Relaxed structures: Pnma NiGe(001) on R-3c Al2O3(01-12)

4 cells of NiGe(001) on 3 of Al2O3(01-12), with [010] along [20-2-1]; the film is strained by +4.2% and −4.0% in the plane and +0.4% along its normal. The learned potential PET-MAD placed the film on the substrate, for up to three pairs of terminations. DFT then relaxed up to 6 Å on each side of the interface, with the rest of the substrate held and the rest of the film rigid, and the same atoms of each slab alone.

The strained slab of Pnma NiGe(001) alone (32 Ge and 32 Ni atoms), relaxed in r2SCAN+rVV10:
64
Lattice="4.7491 5.1145 0 -9.4981 5.1145 0 0 0 24" pbc="T T F"
Ge -2.151 1.16 6.752
Ge -3.32 7.574 6.754
Ge -6.08 5.455 6.927
Ge -0.196 4.211 6.97
Ni -0.051 1.834 7.496
Ni -3.83 5.369 7.522
Ni -1.236 8.197 7.462
Ni 2.041 4.063 7.566
Ni -2.058 3.274 7.927
Ni -7.971 4.58 7.959
Ni 0.625 6.23 8.025
Ni -5.273 7.535 7.992
Ge -1.734 5.923 8.443
Ge -7.551 7.051 8.526
Ge 4.069 4.76 8.571
Ge -4.173 3.416 8.743
Ge -0.807 2.361 9.675
Ge 1.574 4.915 9.718
Ge -4.341 6.216 9.682
Ge -1.995 8.714 9.678
Ni -3.038 2.188 10.342
Ni -0.683 4.788 10.272
Ni -6.592 6.017 10.335
Ni -4.243 8.625 10.296
Ni 1.106 2.834 10.901
Ni -4.828 4.127 10.937
Ni 3.497 5.406 10.922
Ni -2.449 6.669 10.929
Ge -2.55 4.239 11.563
Ge -8.496 5.511 11.567
Ge -0.193 6.781 11.576
Ge -6.124 8.073 11.557
Ge -2.377 1.484 12.57
Ge -0.002 4.041 12.57
Ge -5.939 5.319 12.57
Ge -3.564 7.877 12.57
Ni -0.118 1.603 13.208
Ni 2.256 4.16 13.208
Ni -3.68 5.439 13.208
Ni -1.306 7.996 13.208
Ni -1.881 3.509 13.844
Ni -7.818 4.788 13.844
Ni 0.493 6.066 13.844
Ni -5.443 7.345 13.844
Ge 1.794 2.095 14.42
Ge -4.142 3.374 14.42
Ge 4.169 4.652 14.42
Ge -1.768 5.931 14.42
Ge -0.764 2.333 15.535
Ge -6.701 3.612 15.535
Ge 1.61 4.89 15.535
Ge -4.326 6.169 15.535
Ni -3.011 2.187 16.066
Ni -0.637 4.744 16.066
Ni -6.573 6.022 16.066
Ni -4.198 8.58 16.066
Ni 1.194 2.793 16.626
Ni -4.742 4.072 16.626
Ni 3.569 5.351 16.626
Ni -2.368 6.629 16.626
Ge -2.542 4.266 17.187
Ge -8.479 5.545 17.187
Ge -0.168 6.824 17.187
Ge -6.104 8.102 17.187
